Relaxed structures from a DFT study of the reaction Br* + H* → HBr(g) (recombinative desorption) at two neighbouring rebonded atoms at a step's foot (Si-Br and Si-H) on otherwise Cl-covered Si(001)-2×1 with rebonded SB steps

They can include metastable forms and reference structures, such as a clean host or a free molecule. Learned potentials proposed many of the starting structures, and made any amorphous part.

A slab (BrCl26H65Si204), relaxed in r2SCAN+rVV10 with the first 128 atoms held:
296
Lattice="15.3748 0 0 0 30.7495 0 0 0 22.5" pbc="T T F"
H 1.922 0.789 6
H 5.766 0.789 6
H 9.609 0.789 6
H 13.453 0.789 6
H 1.922 3.055 6
H 5.766 3.055 6
H 9.609 3.055 6
H 13.453 3.055 6
H 1.922 4.633 6
H 5.766 4.633 6
H 9.609 4.633 6
H 13.453 4.633 6
H 1.922 6.899 6
H 5.766 6.899 6
H 9.609 6.899 6
H 13.453 6.899 6
H 1.922 8.476 6
H 5.766 8.476 6
H 9.609 8.476 6
H 13.453 8.476 6
H 1.922 10.742 6
H 5.766 10.742 6
H 9.609 10.742 6
H 13.453 10.742 6
H 1.922 12.32 6
H 5.766 12.32 6
H 9.609 12.32 6
H 13.453 12.32 6
H 1.922 14.586 6
H 5.766 14.586 6
H 9.609 14.586 6
H 13.453 14.586 6
H 1.922 16.164 6
H 5.766 16.164 6
H 9.609 16.164 6
H 13.453 16.164 6
H 1.922 18.43 6
H 5.766 18.43 6
H 9.609 18.43 6
H 13.453 18.43 6
H 1.922 20.007 6
H 5.766 20.007 6
H 9.609 20.007 6
H 13.453 20.007 6
H 1.922 22.273 6
H 5.766 22.273 6
H 9.609 22.273 6
H 13.453 22.273 6
H 1.922 23.851 6
H 5.766 23.851 6
H 9.609 23.851 6
H 13.453 23.851 6
H 1.922 26.117 6
H 5.766 26.117 6
H 9.609 26.117 6
H 13.453 26.117 6
H 1.922 27.695 6
H 5.766 27.695 6
H 9.609 27.695 6
H 13.453 27.695 6
H 1.922 29.961 6
H 5.766 29.961 6
H 9.609 29.961 6
H 13.453 29.961 6
Si 1.922 1.922 6.968
Si 5.766 1.922 6.968
Si 9.609 1.922 6.968
Si 13.453 1.922 6.968
Si 1.922 5.766 6.968
Si 5.766 5.766 6.968
Si 9.609 5.766 6.968
Si 13.453 5.766 6.968
Si 1.922 9.609 6.968
Si 5.766 9.609 6.968
Si 9.609 9.609 6.968
Si 13.453 9.609 6.968
Si 1.922 13.453 6.968
Si 5.766 13.453 6.968
Si 9.609 13.453 6.968
Si 13.453 13.453 6.968
Si 1.922 17.297 6.968
Si 5.766 17.297 6.968
Si 9.609 17.297 6.968
Si 13.453 17.297 6.968
Si 1.922 21.14 6.968
Si 5.766 21.14 6.968
Si 9.609 21.14 6.968
Si 13.453 21.14 6.968
Si 1.922 24.984 6.968
Si 5.766 24.984 6.968
Si 9.609 24.984 6.968
Si 13.453 24.984 6.968
Si 1.922 28.828 6.968
Si 5.766 28.828 6.968
Si 9.609 28.828 6.968
Si 13.453 28.828 6.968
Si 0 1.922 8.327
Si 3.844 1.922 8.327
Si 7.687 1.922 8.327
Si 11.531 1.922 8.327
Si 0 5.766 8.327
Si 3.844 5.766 8.327
Si 7.687 5.766 8.327
Si 11.531 5.766 8.327
Si 0 9.609 8.327
Si 3.844 9.609 8.327
Si 7.687 9.609 8.327
Si 11.531 9.609 8.327
Si 0 13.453 8.327
Si 3.844 13.453 8.327
Si 7.687 13.453 8.327
Si 11.531 13.453 8.327
Si 0 17.297 8.327
Si 3.844 17.297 8.327
Si 7.687 17.297 8.327
Si 11.531 17.297 8.327
Si 0 21.14 8.327
Si 3.844 21.14 8.327
Si 7.687 21.14 8.327
Si 11.531 21.14 8.327
Si 0 24.984 8.327
Si 3.844 24.984 8.327
Si 7.687 24.984 8.327
Si 11.531 24.984 8.327
Si 0 28.828 8.327
Si 3.844 28.828 8.327
Si 7.687 28.828 8.327
Si 11.531 28.828 8.327
Si 0 3.844 9.632
Si 3.844 3.844 9.632
Si 7.687 3.844 9.632
Si 11.531 3.844 9.632
Si 3.86 11.527 9.621
Si 7.67 11.528 9.619
Si 11.549 11.529 9.617
Si 15.359 11.528 9.619
Si 3.86 26.909 9.619
Si 7.671 26.909 9.619
Si 11.547 26.909 9.619
Si 15.359 26.909 9.619
Si 3.868 15.381 9.669
Si 7.663 15.381 9.669
Si 11.556 15.381 9.669
Si 15.35 15.381 9.67
Si 3.876 19.218 9.708
Si 7.655 19.218 9.709
Si 11.563 19.218 9.708
Si 15.342 19.218 9.708
Si 3.868 23.056 9.669
Si 7.663 23.056 9.67
Si 11.555 23.056 9.669
Si 15.35 23.056 9.669
Si 3.846 7.72 9.79
Si 7.686 7.72 9.79
Si 11.533 7.719 9.789
Si 15.372 7.72 9.79
Si 3.846 30.717 9.789
Si 7.686 30.718 9.789
Si 11.533 30.717 9.789
Si 15.373 30.718 9.789
Si 1.921 11.514 10.887
Si 9.61 11.516 10.878
Si 1.922 26.921 10.885
Si 9.609 26.921 10.885
Si 1.922 3.844 10.953
Si 5.766 3.843 10.953
Si 9.609 3.844 10.953
Si 13.453 3.844 10.953
Si 5.766 11.583 10.962
Si 13.454 11.585 10.955
Si 1.922 15.388 10.954
Si 9.61 15.388 10.954
Si 1.922 19.218 11.003
Si 9.609 19.218 11.002
Si 1.922 23.047 10.954
Si 9.609 23.048 10.954
Si 5.765 26.85 10.957
Si 13.453 26.85 10.957
Si 5.765 15.428 11.071
Si 13.452 15.427 11.071
Si 5.765 23.007 11.071
Si 13.453 23.007 11.072
Si 1.921 7.767 11.225
Si 5.766 7.784 11.237
Si 9.61 7.771 11.225
Si 13.451 7.788 11.235
Si 5.765 19.218 11.167
Si 13.453 19.218 11.167
Si 1.922 30.67 11.224
Si 5.766 30.652 11.234
Si 9.61 30.67 11.224
Si 13.453 30.653 11.235
Si 1.922 13.417 12.187
Si 9.61 13.416 12.183
Si 1.921 25.019 12.187
Si 9.609 25.019 12.187
Si 5.764 13.474 12.341
Si 13.451 13.472 12.34
Si 1.922 17.276 12.308
Si 9.61 17.275 12.307
Si 1.922 21.161 12.308
Si 9.609 21.16 12.308
Si 5.765 24.962 12.342
Si 13.453 24.962 12.342
Si 1.922 1.991 12.424
Si 5.765 1.985 12.422
Si 9.61 1.991 12.424
Si 13.453 1.986 12.423
Si 1.922 5.696 12.423
Si 5.765 5.701 12.423
Si 9.608 5.698 12.423
Si 13.453 5.703 12.42
Si 1.92 9.844 12.528
Si 9.621 9.853 12.518
Si 13.441 9.879 12.549
Si 5.766 17.273 12.547
Si 13.452 17.274 12.546
Si 5.765 21.162 12.547
Si 13.453 21.161 12.547
Si 1.922 28.591 12.524
Si 5.765 28.563 12.547
Si 9.609 28.591 12.524
Si 13.452 28.563 12.547
Si 5.768 9.871 12.558
Si -0.001 2.63 13.632
Si 3.845 2.63 13.632
Si 7.686 2.627 13.631
Si 11.532 2.633 13.632
Si 3.845 5.057 13.633
Si 7.686 5.053 13.631
Si 11.532 5.059 13.628
Si 15.373 5.057 13.631
Si 0.05 13.131 13.582
Si 3.792 13.131 13.584
Si 7.739 13.133 13.578
Si 11.478 13.118 13.582
Si 0.052 25.305 13.584
Si 3.792 25.305 13.583
Si 7.739 25.305 13.583
Si 11.479 25.305 13.584
Si 0.01 10.627 13.731
Si 3.823 10.627 13.74
Si 7.72 10.631 13.727
Si 0.019 27.809 13.735
Si 3.824 27.809 13.735
Si 7.706 27.809 13.735
Si 11.512 27.809 13.735
Si 11.509 10.623 13.752
Si 0.104 17.18 13.8
Si 3.739 17.18 13.801
Si 7.792 17.179 13.8
Si 11.427 17.177 13.8
Si 0.104 21.255 13.801
Si 3.739 21.255 13.801
Si 7.792 21.255 13.801
Si 11.426 21.255 13.801
Si 0.7 15.065 14.903
Si 3.141 15.066 14.904
Si 8.39 15.064 14.901
Si 10.831 15.059 14.899
Si 0.701 23.37 14.904
Si 3.142 23.37 14.903
Si 8.388 23.37 14.904
Si 10.829 23.37 14.905
Si 0.704 19.217 14.978
Si 3.137 19.217 14.978
Si 8.392 19.216 14.977
Si 10.825 19.216 14.977
H 11.498 10.124 15.154
Cl 0 1.916 15.565
Cl 3.844 1.913 15.565
Cl 7.686 1.909 15.563
Cl 11.531 1.92 15.565
Cl 0 5.774 15.564
Cl 3.843 5.776 15.565
Cl 7.686 5.756 15.569
Cl 11.531 5.785 15.56
Cl 3.809 9.938 15.686
Cl 15.346 9.939 15.68
Cl 0.017 28.501 15.68
Cl 3.825 28.501 15.679
Cl 7.704 28.501 15.68
Cl 11.514 28.501 15.68
Br 7.799 9.884 15.832
Cl 0.04 15.089 16.857
Cl 3.799 15.091 16.859
Cl 7.73 15.085 16.856
Cl 11.486 15.085 16.855
Cl 0.033 19.218 16.928
Cl 3.805 19.218 16.928
Cl 7.721 19.217 16.927
Cl 11.495 19.217 16.928
Cl 0.042 23.345 16.858
Cl 3.801 23.346 16.857
Cl 7.729 23.346 16.858
Cl 11.488 23.346 16.859
